Relaxed structures from a DFT study of the reaction C2F3O2* + H* → CF3COOH at a full inhibitor layer of CF3COOH (bound by CF3COOH + OH* → C2O2F3* + H2O; 3.4 per nm²) on amorphous SiO2 with 4.1 OH per nm²

They can include metastable forms and reference structures, such as a clean host or a free molecule. Learned potentials proposed many of the starting structures, and made any amorphous part.

A slab (C10F15H7O65Si29), relaxed in r2SCAN+rVV10 with the first 34 atoms held:
126
Lattice="12.0481 0 0 -0.1842 12.0409 0 0 0 30" pbc="T T F"
H 6.495 8.504 6
H 1.397 2.37 6.221
H 5.891 4.253 6.189
H 11.44 11.547 6.235
O 0.269 11.591 6.618
O 0.771 2.226 6.933
O 8.161 3.645 7.092
H 10.633 4.226 7.212
Si 6.606 3.958 7.436
Si 6.571 8.685 7.449
Si 0.771 0.764 7.654
O 7.192 10.182 7.744
H 2.94 4.14 7.884
Si 9.444 3.98 8.027
O 5.941 2.668 8.148
O 7.549 7.546 8.092
O 5.076 8.57 8.086
O 2.237 0.405 8.21
O 6.488 5.182 8.481
O 9.145 0.083 8.704
O 11.695 0.874 8.784
O 9.067 5.368 8.81
O 3.884 10.753 8.875
O 9.703 2.679 8.951
Si 7.654 6.183 8.968
Si 7.948 10.878 9.001
Si 3.326 0.06 9.346
Si 10.2 1.178 9.301
Si 4.285 9.267 9.312
O 8.806 9.659 9.647
O 2.968 8.441 9.835
O 6.863 11.426 10.101
O 5.329 9.28 10.562
O 2.308 11.819 10.685
Si 3.006 4.301 9.327
O 3.005 5.896 9.459
O 4.471 1.164 9.658
Si 5.35 2.519 9.655
O 4.376 3.751 9.986
O 1.798 3.587 10.137
O 7.32 6.451 10.52
Si 2.842 7.021 10.576
O 6.535 2.633 10.767
O 10.336 1.112 10.909
Si 9.198 9.484 11.217
O 1.402 6.77 11.285
O 10.678 10.023 11.49
O 11.742 3.293 11.558
O 4.13 7.031 11.577
O 9.035 3.192 11.748
Si 1.317 3.316 11.664
O 9.02 7.971 11.734
Si 7.107 11.493 11.711
Si 10.456 2.394 11.908
Si 4.976 8.389 11.922
Si 7.596 2.467 11.968
Si 7.686 7.078 11.953
Si 2.006 0.289 12.137
O 7.917 0.887 12.085
O 8.178 10.371 12.093
O 1.967 1.922 12.206
O 0.317 11.815 12.321
O 6.415 7.93 12.511
O 1.745 4.574 12.621
O 5.874 11.293 12.744
Si 1.213 6.11 12.768
Si 11.401 10.634 12.797
O 4.018 9.236 12.902
O 8.044 5.917 13.012
O 2.773 11.591 13.216
O 10.713 1.876 13.414
O 11.751 6.051 13.405
O 0.168 9.384 13.408
O 7.054 2.871 13.451
O 1.927 7.257 13.681
O 10.327 11.313 13.834
Si 3.355 10.275 13.962
Si 10.22 0.747 14.434
Si 1.128 8.502 14.37
Si 5.871 11.396 14.379
F 4.595 5.63 14.456
Si 8.584 5.617 14.491
O 9.208 4.136 14.591
O 6.138 0.884 14.839
Si 7.324 1.963 14.771
O 8.706 1.122 14.857
Si 11.314 6.484 14.918
O 2.259 9.519 14.889
O 7.202 10.558 14.922
O 4.531 10.752 14.95
O 9.719 6.674 14.963
O 1.078 0.53 15.197
O 0.095 7.785 15.415
H 9.501 3.853 15.481
O 1.769 5.049 15.545
O 7.256 5.673 15.491
O 6.592 7.831 15.51
F 9.361 9.262 15.513
C 6.361 6.662 15.574
C 4.925 6.099 15.673
O 11.005 0.816 15.897
O 11.627 5.27 16.03
F 4.071 7.058 16.008
C 0.238 0.504 16.053
O 7.085 2.833 16.16
C 0.821 4.835 16.243
C 7.393 10.427 16.239
F 4.834 5.102 16.551
C 8.722 9.723 16.584
C 7.871 3.206 17.149
O 9.07 3.321 17.119
O 6.681 10.851 17.1
F 9.52 10.626 17.183
F 0.063 2.948 17.443
F 8.523 8.721 17.438
F 0.443 10.691 17.409
C 0.899 3.998 17.536
C 0.38 12.035 17.475
F 2.128 3.549 17.728
F 1.75 0.451 17.867
F 11.697 0.327 18.376
F 5.852 3.084 18.43
C 7.082 3.579 18.428
F 7.01 4.919 18.501
F 0.529 4.734 18.586
F 7.734 3.135 19.498

A slab (C8F12H6O63Si29), relaxed in r2SCAN+rVV10 with the first 34 atoms held:
118
Lattice="12.0481 0 0 -0.1842 12.0409 0 0 0 30" pbc="T T F"
H 6.495 8.504 6
H 1.397 2.37 6.221
H 5.891 4.253 6.189
H 11.44 11.547 6.235
O 0.269 11.591 6.618
O 0.771 2.226 6.933
O 8.161 3.645 7.092
H 10.633 4.226 7.212
Si 6.606 3.958 7.436
Si 6.571 8.685 7.449
Si 0.771 0.764 7.654
O 7.192 10.182 7.744
H 2.94 4.14 7.884
Si 9.444 3.98 8.027
O 5.941 2.668 8.148
O 7.549 7.546 8.092
O 5.076 8.57 8.086
O 2.237 0.405 8.21
O 6.488 5.182 8.481
O 9.145 0.083 8.704
O 11.695 0.874 8.784
O 9.067 5.368 8.81
O 3.884 10.753 8.875
O 9.703 2.679 8.951
Si 7.654 6.183 8.968
Si 7.948 10.878 9.001
Si 3.326 0.06 9.346
Si 10.2 1.178 9.301
Si 4.285 9.267 9.312
O 8.806 9.659 9.647
O 2.968 8.441 9.835
O 6.863 11.426 10.101
O 5.329 9.28 10.562
O 2.308 11.819 10.685
Si 3.089 4.311 9.334
O 3.142 5.902 9.507
Si 5.373 2.486 9.63
O 4.473 1.153 9.661
O 4.44 3.731 10.013
O 1.878 3.615 10.146
O 6.693 2.548 10.548
O 7.334 6.399 10.541
Si 2.863 7.037 10.591
O 10.435 1.148 10.895
O 1.385 6.769 11.212
Si 9.085 9.455 11.258
O 11.797 3.374 11.471
O 10.543 10.03 11.578
O 9.131 3.238 11.712
Si 1.36 3.347 11.655
O 4.056 7.132 11.69
Si 7.101 11.572 11.716
Si 7.717 2.433 11.76
O 8.959 7.931 11.789
O 8.142 0.881 11.917
Si 10.554 2.444 11.858
Si 7.659 6.978 12.012
Si 4.998 8.439 11.974
Si 1.946 0.292 12.111
O 7.985 10.292 12.111
O 1.943 1.93 12.205
O 0.244 11.843 12.245
O 6.398 7.858 12.548
O 1.745 4.608 12.635
Si 1.135 6.125 12.681
Si 11.33 10.699 12.818
O 5.879 11.763 12.787
O 4.214 9.392 13.018
O 6.95 2.853 13.096
O 7.965 5.8 13.098
O 11.639 6.041 13.215
O 2.66 11.581 13.21
O 10.851 1.992 13.384
O 0.142 9.494 13.458
O 1.807 7.232 13.673
O 10.249 11.438 13.811
Si 3.373 10.376 14.016
Si 10.235 0.898 14.386
Si 1.046 8.51 14.372
Si 5.821 11.892 14.434
Si 7.462 2.401 14.562
O 8.734 1.391 14.696
Si 8.243 5.418 14.652
Si 11.29 6.286 14.795
O 5.304 5.457 14.859
O 2.292 9.464 14.852
O 7.096 10.91 14.883
O 4.463 11.18 14.937
O 6.253 1.366 15.013
O 9.726 5.961 15.037
F 8.78 8.952 14.992
O 7.958 3.871 15.129
O 11.918 7.726 15.256
O 0.669 12.015 15.267
C 5.916 6.269 15.489
O 0.001 5.065 15.634
O 7.241 6.366 15.587
F 1.626 2.897 15.686
F 5.635 8.588 15.777
O 10.965 0.938 15.886
C 0.077 0.333 16.108
C 7.469 10.633 16.128
F 3.937 7.324 16.231
C 8.618 9.593 16.159
C 5.252 7.399 16.3
C 1.068 5.082 16.44
F 9.772 10.227 16.442
C 1.444 3.63 16.798
O 1.653 6.03 16.86
F 8.401 8.693 17.11
O 7.037 11.111 17.132
F 0.44 3.071 17.497
F 2.548 3.585 17.523
C 0.365 0.053 17.602
F 5.634 7.366 17.575
F 0.2 10.764 17.774
F 1.569 0.53 17.923
F 11.504 0.572 18.417

A slab (C10F15H7O65Si29), relaxed in r2SCAN+rVV10 with the first 34 atoms held:
126
Lattice="12.0481 0 0 -0.1842 12.0409 0 0 0 30" pbc="T T F"
H 6.495 8.504 6
H 1.397 2.37 6.221
H 5.891 4.253 6.189
H 11.44 11.547 6.235
O 0.269 11.591 6.618
O 0.771 2.226 6.933
O 8.161 3.645 7.092
H 10.633 4.226 7.212
Si 6.606 3.958 7.436
Si 6.571 8.685 7.449
Si 0.771 0.764 7.654
O 7.192 10.182 7.744
H 2.94 4.14 7.884
Si 9.444 3.98 8.027
O 5.941 2.668 8.148
O 7.549 7.546 8.092
O 5.076 8.57 8.086
O 2.237 0.405 8.21
O 6.488 5.182 8.481
O 9.145 0.083 8.704
O 11.695 0.874 8.784
O 9.067 5.368 8.81
O 3.884 10.753 8.875
O 9.703 2.679 8.951
Si 7.654 6.183 8.968
Si 7.948 10.878 9.001
Si 3.326 0.06 9.346
Si 10.2 1.178 9.301
Si 4.285 9.267 9.312
O 8.806 9.659 9.647
O 2.968 8.441 9.835
O 6.863 11.426 10.101
O 5.329 9.28 10.562
O 2.308 11.819 10.685
Si 3.088 4.31 9.334
O 3.144 5.901 9.507
Si 5.374 2.485 9.631
O 4.474 1.152 9.661
O 4.437 3.728 10.013
O 1.874 3.617 10.145
O 7.336 6.401 10.542
O 6.692 2.547 10.552
Si 2.864 7.036 10.591
O 10.436 1.146 10.895
O 1.386 6.77 11.21
Si 9.087 9.457 11.256
O 11.792 3.371 11.476
O 10.545 10.037 11.572
O 9.129 3.233 11.722
Si 1.355 3.348 11.653
O 4.058 7.132 11.689
Si 7.102 11.569 11.716
Si 7.715 2.426 11.767
O 8.966 7.934 11.786
O 8.147 0.874 11.913
Si 10.551 2.437 11.866
Si 7.665 6.982 12.011
Si 5 8.439 11.972
Si 1.947 0.295 12.11
O 7.985 10.289 12.111
O 1.943 1.932 12.203
O 0.245 11.846 12.251
O 6.401 7.86 12.548
O 1.735 4.609 12.633
Si 1.134 6.128 12.68
Si 11.327 10.703 12.816
O 5.885 11.76 12.793
O 4.214 9.391 13.016
O 6.944 2.829 13.103
O 7.984 5.813 13.099
O 11.632 6.068 13.208
O 2.663 11.583 13.208
O 10.851 1.982 13.39
O 0.135 9.491 13.451
O 1.811 7.239 13.664
O 10.245 11.432 13.811
Si 3.377 10.378 14.012
Si 10.232 0.891 14.396
Si 1.051 8.517 14.358
Si 5.822 11.891 14.44
Si 7.463 2.397 14.576
O 8.733 1.383 14.705
Si 8.244 5.422 14.653
O 5.319 5.416 14.794
Si 11.284 6.306 14.785
O 2.295 9.464 14.849
O 7.092 10.906 14.898
O 4.462 11.178 14.939
O 6.25 1.361 15.024
F 8.747 8.92 15.017
O 7.936 3.884 15.11
O 9.73 5.966 15.055
O -0.106 7.729 15.272
O 0.702 11.996 15.289
O 0.16 5.122 15.534
C 5.897 6.222 15.463
O 7.218 6.363 15.581
F 5.453 8.514 15.798
O 10.986 0.916 15.882
C 0.123 0.377 16.113
C 7.392 10.565 16.147
C 8.57 9.56 16.183
F 1.333 2.858 16.329
F 3.859 7.119 16.262
C 5.173 7.293 16.305
F 9.704 10.231 16.457
F 2.66 4.519 16.749
C 0.359 4.978 16.824
O 10.1 3.356 16.943
C 1.491 3.959 17.079
F 8.382 8.657 17.137
O 6.884 10.972 17.147
F 7.622 2.297 17.548
C 0.434 0.281 17.624
F 5.575 7.268 17.575
O 11.853 5.572 17.712
F 1.746 0.255 17.823
C 9.732 3.216 18.08
F 11.77 11.185 18.097
F 9.132 0.946 18.318
F 11.964 1.3 18.318
C 8.635 2.181 18.43
F 1.527 3.608 18.358
H 10.855 4.499 18.855
O 10.172 3.855 19.146
F 8.14 2.335 19.651
